Relaxed structures: BN on ZnPS3

In the stack, the two sheets are strained by up to about 3% to share a cell.

The stack (B16N16P6S18Zn6), relaxed in r2SCAN+rVV10:
62
Lattice="10.1493 0 0 -5.0747 8.7896 0 0 0 20.6112" pbc="T T F"
S 1.691 0.978 6.991
S 5.076 0.983 6.991
S 8.461 0.978 6.99
S 0.002 3.913 6.99
S 3.387 3.908 6.991
S 6.766 3.909 6.99
S -1.688 6.838 6.99
S 1.69 6.838 6.99
S 5.076 6.843 6.991
P 0.001 0.003 7.499
P 5.077 2.934 7.499
P 0.002 5.863 7.499
Zn 3.384 0 8.611
Zn 6.766 0 8.611
Zn -1.691 2.93 8.611
Zn 1.692 2.931 8.611
Zn -3.383 5.86 8.611
Zn 3.383 5.861 8.611
P 0 0.003 9.691
P 5.077 2.933 9.69
P 0.002 5.863 9.691
S 0 1.954 10.207
S 3.391 1.96 10.211
S 6.765 1.961 10.211
S -1.685 4.889 10.209
S 1.691 4.891 10.21
S 5.08 4.881 10.212
S -3.385 7.818 10.208
S 0.006 7.811 10.21
S 3.386 7.818 10.209
B 0.311 0.17 13.627
B 2.846 0.17 13.62
B 5.384 0.17 13.604
B 7.922 0.17 13.607
N 0.31 1.634 13.631
N 2.846 1.634 13.625
N 5.384 1.635 13.604
N 7.922 1.634 13.608
B -0.958 2.366 13.613
B 1.578 2.366 13.62
B 4.114 2.366 13.61
B 6.654 2.367 13.602
N -0.958 3.831 13.609
N 1.579 3.831 13.613
N 4.116 3.831 13.604
N 6.654 3.832 13.602
B -2.227 4.565 13.603
B 0.31 4.563 13.604
B 2.847 4.564 13.604
B 5.385 4.565 13.602
N -2.228 6.03 13.609
N 0.309 6.029 13.592
N 2.847 6.03 13.603
N 5.385 6.03 13.609
B -3.496 6.763 13.613
B -0.96 6.763 13.604
B 1.579 6.762 13.598
B 4.116 6.762 13.607
N -3.496 8.227 13.631
N -0.959 8.228 13.613
N 1.579 8.227 13.603
N 4.117 8.228 13.617
